Relaxed surfaces of InScMgS4 (Imma)

Miller indices refer to the conventional cell with roughly a = 7.5 Å, b = 7.6 Å, c = 10.7 Å. A slab's termination, or an adsorbate's site, needn't be the most stable one. Unless it was free, the lattice is the bulk crystal's, which may come from another functional.

A (001) slab (8 In, 8 Mg, 32 S and 8 Sc atoms), relaxed in r2SCAN+rVV10 with the first 26 atoms held:
56
Lattice="7.583 0 0 0 15.0258 0 0 0 25.6797" pbc="T T F"
Sc 5.687 1.878 11.515
S 3.917 3.756 11.468
S 7.458 3.756 11.468
Sc 5.687 5.635 11.515
Sc 5.687 9.391 11.515
S 3.917 11.269 11.468
S 7.458 11.269 11.468
Sc 5.687 13.148 11.515
S 3.917 0 11.562
S 7.458 0 11.562
S 3.917 7.513 11.562
S 7.458 7.513 11.562
Mg 1.896 3.756 12.84
Mg 1.896 11.269 12.84
S 5.687 1.787 14.111
S 5.687 5.726 14.111
S 5.687 9.3 14.111
S 5.687 13.239 14.111
In 0 0 14.21
In 3.792 0 14.21
In 0 7.513 14.21
In 3.792 7.513 14.21
S 1.896 1.787 14.308
S 1.896 5.726 14.308
S 1.896 9.3 14.308
S 1.896 13.239 14.308
S 1.265 13.51 8.361
S 1.946 2.129 8.522
S 1.786 5.648 8.504
S 1.904 9.677 8.451
Mg 6.834 14.848 8.536
S 5.798 1.934 8.89
In 0.047 3.832 8.948
S 5.631 5.443 8.858
S 5.917 9.448 8.881
S 5.359 12.967 8.886
In 3.609 3.977 8.961
In 3.926 10.886 8.978
In 0.057 11.374 8.965
Mg 1.873 7.577 10.014
Mg 1.999 0.156 10.055
Mg 5.688 3.763 15.722
Mg 5.689 9.442 16.617
Mg 5.686 13.091 16.627
Sc 1.895 1.923 16.776
Sc 1.896 5.593 16.771
Sc 1.896 9.478 16.763
Sc 1.895 13.059 16.767
S 0.11 7.651 16.903
S 3.683 7.652 16.902
S 0.106 14.887 16.897
S 3.683 14.887 16.899
S 0.211 3.756 17.026
S 3.581 3.755 17.023
S 0.023 11.271 17.081
S 3.768 11.272 17.079

A (013) slab (16 In, 16 Mg, 64 S and 16 Sc atoms), relaxed in r2SCAN+rVV10:
112
Lattice="13.1355 0 0 -4.297 14.3983 0 0 0 27.8885" pbc="T T F"
S 9.985 4.72 7.77
S 8.846 8.741 7.762
S 10.753 1.18 7.995
S 7.49 12.1 7.995
S 4.031 1.184 8.194
S 1.8 8.398 8.197
S 3.097 4.93 8.376
S 1.005 11.975 8.444
In 8.413 14.269 8.375
In 9.565 6.775 8.824
Mg 6.115 1.87 9.11
In 5.557 13.414 9.13
Mg 3.878 8.948 9.194
Sc 2.417 2.782 9.329
Sc 1.134 6.255 9.331
Sc 0.047 9.76 9.335
Sc -0.779 13.401 9.342
Mg 10.922 3.313 9.369
Mg 8.771 10.404 9.386
S 6.66 4.036 9.801
S -1.061 7.512 9.837
S 5.642 7.529 9.8
S 7.701 0.195 9.887
S 1.311 0.399 9.916
S 0.17 3.897 9.896
S -2.041 11.229 9.916
S 4.433 11.22 9.896
In 4.582 5.34 10.452
In 2.247 12.369 10.67
S 8.798 6.557 11.381
S 2.296 6.475 11.523
S 6.555 13.706 11.485
S 9.855 2.896 11.554
S 3.346 3.094 11.571
S 1.1 10.183 11.575
S 7.678 10.176 11.584
S 0.125 13.655 11.619
Mg 0.005 0.007 12.02
Sc 7.732 4.29 12.041
Mg -2.08 7.214 12.037
Sc 6.653 7.86 12.063
Sc 8.775 0.696 12.257
Sc 5.564 11.406 12.282
In 1.152 4.293 12.374
In -1.079 11.411 12.4
Mg 4.444 1.362 12.894
S 5.695 5.624 12.885
S 6.766 2.04 13.048
Mg 2.232 8.468 12.951
S 4.573 9.188 13.048
S 3.49 12.799 12.954
S 0.075 2.079 13.263
S -0.91 5.507 13.334
S -3.144 12.699 13.297
S -2.089 9.265 13.366
In 11 3.325 13.914
In 8.831 10.434 13.974
S 8.784 4.493 14.523
S 9.839 1.059 14.592
S 7.606 8.252 14.555
S 6.621 11.68 14.625
S 2.122 4.571 14.841
S -0.07 11.719 14.84
S 3.205 0.96 14.935
Mg 4.464 5.291 14.938
S 1 8.134 15.004
Mg 2.252 12.397 14.995
In 7.774 2.347 15.488
In 5.543 9.466 15.514
Sc 1.132 2.353 15.606
Sc -2.08 13.062 15.632
Sc 0.043 5.899 15.826
Sc -1.037 9.469 15.848
Mg 8.775 6.545 15.852
Mg 6.69 13.752 15.869
S 6.57 0.104 16.27
S -0.983 3.583 16.305
S 5.595 3.576 16.313
S 3.349 10.665 16.317
S -3.16 10.863 16.335
S 0.141 0.053 16.404
S 4.4 7.283 16.366
S -2.103 7.202 16.507
In 4.449 1.389 17.219
In 2.113 8.419 17.437
S 2.262 2.539 17.993
S 8.737 2.53 17.973
S 6.525 9.862 17.993
S 5.384 13.36 17.973
S -1.006 13.563 18.002
S 1.054 6.229 18.089
S 7.757 6.246 18.052
S 0.035 9.722 18.088
Sc 7.475 0.358 18.547
Mg 11.06 3.354 18.503
Mg 8.909 10.446 18.52
Sc 6.648 3.999 18.553
Sc 5.561 7.503 18.558
Sc 4.278 10.977 18.56
Mg 2.818 4.811 18.694
In 1.138 0.345 18.758
Mg 0.58 11.888 18.778
In 10.266 6.983 19.065
S 5.691 1.783 19.444
S 3.598 8.828 19.513
In 7.12 13.888 19.513
S 4.896 5.361 19.691
S 2.664 12.575 19.695
S 12.341 1.658 19.893
S 9.078 12.578 19.894
S 10.985 5.017 20.127
S 9.845 9.038 20.118

A (001) slab (4 In, 4 Mg, 16 S and 4 Sc atoms), relaxed in r2SCAN+rVV10 with the first 14 atoms held:
28
Lattice="7.5129 0 0 0 7.583 0 0 0 24.4082" pbc="T T F"
S 0 0.126 10.196
Sc 1.878 1.896 10.243
Sc 5.635 1.896 10.243
S 0 3.666 10.196
S 3.756 0.126 10.29
S 3.756 3.666 10.29
Mg 0 5.687 11.568
S 1.97 1.896 12.84
S 5.543 1.896 12.84
In 3.756 0 12.938
In 3.756 3.792 12.938
S 1.97 5.687 13.037
S 5.543 5.687 13.037
Mg 0 1.896 14.308
S 1.723 5.687 7.264
S 5.79 5.687 7.264
In 0 3.839 7.638
In 0 7.536 7.638
S 1.75 1.896 7.719
S 5.763 1.896 7.719
Mg 3.756 5.687 8.615
Mg 3.756 1.896 15.247
Sc 1.719 5.687 15.464
Sc 5.794 5.687 15.464
S 0 3.912 15.761
S 3.756 4.098 15.819
S 3.756 7.276 15.819
S 0 7.463 15.761

A (110) slab (8 In, 8 Mg, 32 S and 8 Sc atoms), relaxed in r2SCAN+rVV10 with the first 26 atoms held:
56
Lattice="7.5853 0 0 0.1487 15.1699 0 0 0 25.5741" pbc="T T F"
S 3.997 3.763 11.388
S 7.579 3.77 11.364
S 4.072 11.348 11.388
S 7.653 11.355 11.364
In 5.76 1.843 11.453
Sc 5.797 5.636 11.453
S 4.016 7.502 11.541
S 7.597 7.509 11.518
In 5.834 9.428 11.453
Sc 5.871 13.221 11.453
S 4.09 15.087 11.541
S 7.671 15.094 11.518
Mg 1.979 3.715 12.787
Mg 2.053 11.3 12.787
S 5.785 5.715 14.033
S 5.86 13.3 14.033
S 5.753 1.711 14.056
In 0.144 7.514 14.121
Sc 3.937 7.514 14.121
S 5.827 9.296 14.056
In 0.218 15.099 14.121
Sc 4.011 15.099 14.121
S 2.014 1.729 14.21
S 2.046 5.733 14.186
S 2.088 9.314 14.21
S 2.121 13.318 14.186
S 2.186 5.472 8.43
S 1.81 9.186 8.525
S 2.069 12.883 8.481
S 1.642 1.859 8.583
S 5.674 2.195 8.726
S 5.572 9.486 8.737
S 6.087 13.036 8.842
Sc 0.041 3.799 8.903
S 6.037 5.848 8.866
Sc 0.256 11.175 8.922
In 4.082 11.545 8.902
In 3.523 3.392 8.961
Mg 3.758 7.588 9.049
Mg 0.47 7.267 9.113
Mg 2.084 14.973 9.96
Mg 5.512 3.569 15.579
Mg 5.9 11.366 15.65
Sc 2.087 1.599 16.667
In 1.82 5.478 16.655
S 3.831 7.444 16.739
Sc 2.174 9.607 16.659
In 2.064 13.152 16.676
S 3.956 15.111 16.675
S 0.387 7.631 16.808
S 0.365 15.104 16.782
Mg 5.969 6.294 16.935
S 0.364 11.255 17.02
S 3.491 3.696 17.116
S 3.863 11.361 17.063
S 7.243 4.185 17.183

A (121) slab (16 In, 16 Mg, 64 S and 16 Sc atoms), relaxed in r2SCAN+rVV10 with the first 38 atoms held:
112
Lattice="13.0547 0 0 4.2373 14.5669 0 0 0 27.8177" pbc="T T F"
Mg 8.612 3.334 11.966
Mg 10.731 10.617 11.966
S 11.914 6.309 12.242
S 14.033 13.592 12.242
S 10.919 2.592 12.373
S 5.369 6.403 12.432
S 13.037 9.876 12.373
S 7.488 13.687 12.432
S 4.255 2.558 12.456
S 6.373 9.841 12.456
Sc 2.1 1.329 13.17
Sc 4.218 8.612 13.17
S 12.999 0.1 13.885
S 14.003 3.538 13.909
S 15.118 7.384 13.885
S 16.122 10.822 13.909
S 6.335 0.066 13.968
S 8.454 7.349 13.968
S 7.458 3.633 14.099
S 9.577 10.916 14.099
Mg 10.761 6.607 14.375
Mg 12.879 13.891 14.375
Sc 5.342 2.323 14.785
In 11.87 2.323 14.785
In 6.402 5.965 14.785
Sc 7.461 9.607 14.785
In 13.988 9.607 14.785
In 8.52 13.248 14.785
Mg 2.043 5.322 15.195
Mg 4.161 12.606 15.195
S 3.226 1.014 15.471
S 5.345 8.297 15.471
S 4.349 4.581 15.602
S 6.468 11.864 15.602
S 9.736 1.108 15.661
S 10.74 4.546 15.685
S 11.855 8.392 15.661
S 12.859 11.829 15.685
S 2.896 6.792 7.149
S 8.497 3.515 7.294
S 10.534 10.793 7.328
S 9.524 7.087 7.679
S 11.615 14.387 7.674
In 16.411 13.094 7.904
In 6.731 2.124 8.498
Mg 10.465 2.928 8.458
Sc 7.63 5.574 8.478
In 14.231 5.986 8.533
In 8.751 9.391 8.494
Mg 12.518 10.271 8.505
Sc 9.74 12.887 8.539
S 5.456 4.255 8.867
S 7.526 11.608 8.878
Mg 4.079 7.785 8.965
S 12.165 4.565 9.057
S 6.504 7.858 9.102
S 4.328 0.525 9.174
S 10.849 0.696 9.198
S 14.244 11.784 9.171
S 12.888 8.027 9.3
Sc 13.002 13.956 9.812
Sc 10.788 6.694 9.85
Mg 6.414 14.471 10.06
S 4.43 12.904 10.511
S 8.742 5.363 10.672
S 10.891 12.661 10.699
S 7.591 1.507 10.792
S 2.069 5.416 10.812
S 9.639 8.813 10.794
S 3.09 8.985 10.849
S 0.949 1.769 10.874
Mg 4.416 4.533 11.062
Mg 6.512 11.717 11.086
Sc 11.95 0.34 11.536
In 5.401 0.368 11.561
In 12.958 4.053 11.635
In 7.449 7.623 11.572
Sc 14.045 7.651 11.644
In 15.026 11.298 11.605
Sc 8.651 3.321 16.529
Sc 10.817 10.578 16.519
S 6.409 2.131 17.14
S 8.528 9.493 17.097
S 7.343 5.469 17.175
S 13.855 5.608 17.167
S 14.947 9.27 17.194
S 9.515 12.799 17.196
S 12.809 2.022 17.309
S 16.055 12.923 17.282
Mg 4.212 8.549 17.728
Mg 2.096 1.228 17.77
Mg 8.741 7.278 17.894
Mg 11.115 14.47 17.945
In 10.66 0.697 17.959
In 5.079 4.345 17.989
In 7.241 11.734 17.995
Sc 11.747 4.431 18.126
In 12.8 7.972 18.191
Sc 14.005 11.552 18.285
S 9.763 2.995 18.738
S 10.745 6.587 18.807
S 11.854 10.276 18.764
S 5.596 10.148 19.015
S 13.123 13.89 19.03
S 3.276 2.986 19.059
S 4.314 6.482 19.059
S 6.261 13.735 19.138
Sc 2.157 5.235 19.208
Sc 4.229 12.153 19.304
S 15.328 11.34 20.305
S 13.085 4.902 20.441
S 13.769 6.885 20.452

A (110) slab (8 In, 8 Mg, 32 S and 8 Sc atoms), relaxed in r2SCAN+rVV10 with the first 16 atoms held:
56
Lattice="7.5853 0 0 -0.1487 15.1699 0 0 0 25.7508" pbc="T T F"
Mg 0.009 1.956 11.541
Mg -0.065 9.541 11.541
S 3.783 3.96 12.81
S 3.741 7.541 12.787
S 3.709 11.545 12.81
S 3.667 15.126 12.787
Sc 1.893 5.742 12.875
In 5.686 5.742 12.875
S 0.003 7.523 12.94
Sc 1.819 13.327 12.875
In 5.611 13.327 12.875
S -0.072 15.108 12.94
S 0.044 3.942 12.964
S -0.03 11.527 12.964
Mg 3.851 1.942 14.21
Mg 3.777 9.527 14.21
S -0.058 7.805 7.276
S 7.458 11.224 7.323
S 3.766 7.753 7.641
S 3.699 11.243 7.579
In 1.779 9.517 7.738
Sc 5.625 9.488 7.746
Mg -0.028 6.328 9.115
Mg -0.088 12.704 9.138
S 2.021 1.897 9.988
S 5.627 1.874 9.994
Sc 3.717 7.565 10.098
In 3.714 11.45 10.107
S 5.502 5.65 10.234
S 5.525 9.444 10.229
S 5.452 13.394 10.231
Sc 3.814 0.192 10.338
In 3.821 3.6 10.346
S 1.983 5.649 10.279
S 1.972 9.486 10.293
S 1.925 13.413 10.26
In 0.039 0.298 15.405
Sc 0.046 3.707 15.413
S 1.786 5.655 15.49
S 5.845 5.674 15.52
S 1.739 9.582 15.458
S 5.772 9.624 15.522
S 1.729 13.419 15.472
S 5.794 13.418 15.517
In -0.002 7.618 15.644
Sc -0.006 11.503 15.653
S 1.84 2.001 15.763
S 5.819 2.025 15.756
Mg 3.8 6.364 16.613
Mg 3.739 12.741 16.636
In 1.933 9.551 18.013
Sc 5.672 9.58 18.005
S -0.055 11.316 18.109
S 0.013 7.825 18.172
S 3.839 7.844 18.428
S 3.769 11.264 18.475
